Relaxed structures: Pnma SrCaSn(100) on P3221 SiO2(10-10)

1 cell of SrCaSn(100) on 2 of SiO2(10-10), with [010] along [0001]; the film is strained by +4.7% and +1.5% in the plane and −2.5% along its normal. The learned potential PET-MAD placed the film on the substrate, for up to three pairs of terminations. DFT then relaxed up to 6 Å on each side of the interface, with the rest of the substrate held and the rest of the film rigid, and the same atoms of each slab alone.

The interface (12 Ca, 60 O, 30 Si, 12 Sn and 12 Sr atoms), relaxed in r2SCAN+rVV10:
126
Lattice="0 5.3827 0 -9.748 0 0 0 0 57.6" pbc="T T F"
O -8.764 3.945 6.58
O -3.89 3.945 6.58
O -6.995 0.761 6.818
O -2.122 0.761 6.818
Si -8.28 5.165 7.369
Si -3.406 5.165 7.369
Si -5.91 1.584 7.587
Si -1.036 1.584 7.587
O -9.342 1.032 7.675
O -4.468 1.032 7.675
O -6.19 2.802 8.531
O -1.316 2.802 8.531
O -7.778 4.863 8.933
O -2.904 4.863 8.933
Si -7.112 3.586 9.628
Si -2.238 3.586 9.628
O -8.122 2.469 10.203
O -3.248 2.469 10.203
O -6.176 4.16 10.815
O -1.302 4.16 10.815
O -5.216 1.18 11.338
O -0.342 1.18 11.338
Si -8.619 1.802 11.583
Si -3.745 1.802 11.583
Si -6.179 0 11.884
Si -1.305 0 11.884
O -7.656 0.604 12.11
O -2.782 0.604 12.11
O -8.641 2.984 12.678
O -3.767 2.984 12.678
O -5.636 4.779 13.276
O -0.762 4.779 13.276
Si -9.575 3.588 13.844
Si -4.701 3.588 13.844
O -5.636 2.398 14.412
O -0.762 2.398 14.412
O -8.641 4.193 15.01
O -3.767 4.193 15.01
O -7.656 1.19 15.579
O -2.782 1.19 15.579
Si -6.179 1.794 15.805
Si -1.305 1.794 15.805
Si -8.616 0 16.105
Si -3.742 0 16.105
O -5.219 0.604 16.331
O -0.345 0.604 16.331
O -6.204 2.984 16.899
O -1.33 2.984 16.899
O -8.073 4.779 17.497
O -3.199 4.779 17.497
Si -7.138 3.588 18.065
Si -2.264 3.588 18.065
O -8.073 2.398 18.633
O -3.199 2.398 18.633
O -6.204 4.193 19.231
O -1.33 4.193 19.231
O -5.219 1.19 19.8
O -0.345 1.19 19.8
Si -8.616 1.794 20.026
Si -3.742 1.794 20.026
Si -6.179 0 20.326
Si -1.305 0 20.326
O -7.656 0.604 20.552
O -2.782 0.604 20.552
O -8.641 2.984 21.12
O -3.767 2.984 21.12
O -5.617 4.817 21.722
O -0.744 4.778 21.713
Si -9.537 3.618 22.321
Si -4.669 3.634 22.266
O -5.61 2.483 22.875
O -0.7 2.515 23.062
O -8.561 4.242 23.442
O -3.664 4.243 23.362
O -7.6 1.174 23.902
O -2.708 1.253 24.031
Si -6.173 1.827 24.218
Si -3.647 0.031 24.45
Si -1.26 1.88 24.442
Si -8.566 0.047 24.54
O -5.156 0.628 24.701
O -0.328 0.581 24.807
O -6.206 2.865 25.459
O -1.477 2.959 25.627
O -7.947 4.808 25.941
O -3.281 4.82 25.901
O -8.61 2.196 26.303
Si -7.461 3.261 26.523
Si -2.438 3.662 26.799
Sr -4.995 0.701 27.253
O -3.516 2.582 27.313
Ca -8.87 0.647 27.765
Sn -6.806 3.211 29.011
Sn -1.853 5.184 29.028
Ca -3.622 2.783 29.566
Sr -9.679 2.925 30.798
Sr -6.148 0.267 31.154
Ca -2.372 0.067 32.147
Sn -4.102 2.812 32.937
Sn -8.978 0.123 33.104
Ca -7.242 2.803 33.822
Sr -1.273 2.807 34.91
Sr -4.875 0.109 35.243
Ca -8.655 0.116 36.324
Sn -6.921 2.798 37.037
Sn -2.048 0.102 37.215
Ca -3.781 2.804 37.927
Sr -0.001 2.799 39.01
Sr -6.146 0.117 39.344
Ca -2.37 0.11 40.433
Sn -4.102 2.812 41.147
Sn -8.978 0.123 41.314
Ca -7.242 2.803 42.032
Sr -1.273 2.807 43.119
Sr -4.875 0.109 43.453
Ca -8.655 0.116 44.534
Sn -6.921 2.798 45.247
Sn -2.048 0.102 45.425
Ca -3.783 2.798 46.088
Sr -0.034 2.794 47.213
Sr -6.136 0.107 47.619
Ca -2.499 0.105 48.622
Sn -4.073 2.796 49.242
Sn -9.056 0.105 49.758
Ca -7.036 2.794 50.244
Sr -1.206 2.801 51.024

The strained slab of Pnma SrCaSn(100) alone (12 Ca, 12 Sn and 12 Sr atoms), relaxed in r2SCAN+rVV10:
36
Lattice="0 5.3827 0 -9.748 0 0 0 0 38.4" pbc="T T F"
Sr -5.002 0.09 7.335
Ca -8.884 0.095 8.104
Sn -6.88 2.784 8.622
Sn -2.124 0.091 9.116
Ca -3.684 2.783 9.733
Sr -0.037 2.785 10.746
Sr -6.136 0.09 11.161
Ca -2.389 0.091 12.273
Sn -4.124 2.784 12.959
Sn -9.001 0.094 13.126
Ca -7.264 2.775 13.843
Sr -1.295 2.778 14.931
Sr -4.897 0.08 15.265
Ca -8.677 0.087 16.346
Sn -6.944 2.769 17.059
Sn -2.07 0.073 17.237
Ca -3.803 2.775 17.948
Sr -0.023 2.77 19.032
Sr -6.168 0.089 19.365
Ca -2.392 0.081 20.455
Sn -4.124 2.784 21.168
Sn -9.001 0.094 21.335
Ca -7.264 2.775 22.053
Sr -1.295 2.778 23.141
Sr -4.897 0.08 23.474
Ca -8.677 0.087 24.556
Sn -6.944 2.769 25.269
Sn -2.07 0.073 25.447
Ca -3.805 2.769 26.11
Sr -0.057 2.766 27.234
Sr -6.158 0.079 27.64
Ca -2.521 0.077 28.644
Sn -4.095 2.767 29.264
Sn -9.078 0.077 29.779
Ca -7.059 2.765 30.266
Sr -1.228 2.772 31.046

The interface (12 Ca, 60 O, 30 Si, 12 Sn and 12 Sr atoms), relaxed in r2SCAN+rVV10:
126
Lattice="0 5.3827 0 -9.748 0 0 0 0 60.48" pbc="T T F"
O -5.275 4.505 7.489
O -0.401 4.505 7.489
Si -4.905 3.753 8.74
Si -0.031 3.753 8.74
O -5.613 2.419 9.282
O -0.739 2.419 9.282
O -8.673 4.196 9.836
O -3.799 4.196 9.836
O -7.62 1.178 10.426
O -2.746 1.178 10.426
Si -6.153 1.794 10.672
Si -1.279 1.794 10.672
Si -8.588 5.38 10.947
Si -3.714 5.38 10.947
O -5.193 0.599 11.178
O -0.319 0.599 11.178
O -6.186 2.972 11.774
O -1.312 2.972 11.774
O -8.052 4.76 12.331
O -3.178 4.76 12.331
Si -7.129 3.579 12.934
Si -2.255 3.579 12.934
O -8.072 2.396 13.498
O -3.198 2.396 13.498
O -6.204 4.193 14.099
O -1.33 4.193 14.099
O -5.219 1.19 14.667
O -0.345 1.19 14.667
Si -8.616 1.794 14.893
Si -3.742 1.794 14.893
Si -6.179 0 15.193
Si -1.305 0 15.193
O -7.656 0.604 15.419
O -2.782 0.604 15.419
O -8.641 2.984 15.988
O -3.767 2.984 15.988
O -5.636 4.779 16.586
O -0.762 4.779 16.586
Si -9.575 3.588 17.154
Si -4.701 3.588 17.154
O -5.636 2.398 17.722
O -0.762 2.398 17.722
O -8.641 4.193 18.32
O -3.767 4.193 18.32
O -7.656 1.19 18.888
O -2.782 1.19 18.888
Si -6.179 1.794 19.114
Si -1.305 1.794 19.114
Si -8.616 0 19.414
Si -3.742 0 19.414
O -5.219 0.604 19.64
O -0.345 0.604 19.64
O -6.204 2.984 20.209
O -1.33 2.984 20.209
O -8.073 4.779 20.806
O -3.199 4.779 20.806
Si -7.138 3.588 21.375
Si -2.264 3.588 21.375
O -8.073 2.398 21.943
O -3.199 2.398 21.943
O -6.204 4.193 22.541
O -1.33 4.193 22.541
O -5.219 1.19 23.109
O -0.345 1.19 23.109
Si -8.616 1.794 23.335
Si -3.742 1.794 23.335
Si -1.311 0.009 23.619
Si -6.162 5.375 23.647
O -2.794 0.591 23.838
O -7.639 0.612 23.872
O -8.677 3.002 24.386
O -3.773 2.918 24.514
O -5.54 4.8 25.027
O -0.784 4.817 25.018
Si -9.601 3.614 25.546
Si -4.563 3.691 25.694
O -0.864 2.46 26.1
O -5.48 2.691 26.568
O -8.58 4.207 26.626
O -3.482 4.345 26.741
O -7.623 1.303 27.021
Si -1.24 1.88 27.549
Si -8.469 0.053 27.703
Si -6.196 1.757 27.665
O -5.301 0.365 27.849
O -2.789 1.312 27.769
O -0.319 0.569 27.853
Si -3.699 5.334 28.037
O -1.084 2.943 28.727
O -6.291 2.364 29.147
Ca -6.473 4.472 29.509
Sr -0.343 4.726 30.051
Ca -2.454 2.184 30.255
Sn -3.763 4.864 30.793
Sn -9.184 2.074 31.938
Sr -5.676 2.054 32.075
Sr -8.465 4.775 33.54
Ca -2.506 4.813 33.741
Sn -0.614 2.107 34.808
Sn -5.486 4.8 34.975
Ca -7.221 2.098 35.692
Sr -3.442 2.101 36.78
Sr -9.589 4.786 37.114
Ca -5.809 4.793 38.195
Sn -7.542 2.092 38.908
Sn -2.668 4.779 39.086
Ca -0.935 2.098 39.797
Sr -4.715 2.093 40.881
Sr -8.318 4.795 41.214
Ca -2.346 4.787 42.304
Sn -0.614 2.107 43.017
Sn -5.486 4.8 43.184
Ca -7.221 2.098 43.902
Sr -3.442 2.101 44.99
Sr -9.589 4.786 45.323
Ca -5.809 4.793 46.405
Sn -7.542 2.092 47.118
Sn -2.668 4.779 47.296
Ca -0.933 2.092 47.959
Sr -4.681 2.089 49.083
Sr -8.328 4.784 49.489
Ca -2.217 4.782 50.493
Sn -0.643 2.09 51.112
Sn -5.408 4.782 51.628
Ca -7.427 2.088 52.115
Sr -3.51 2.095 52.895
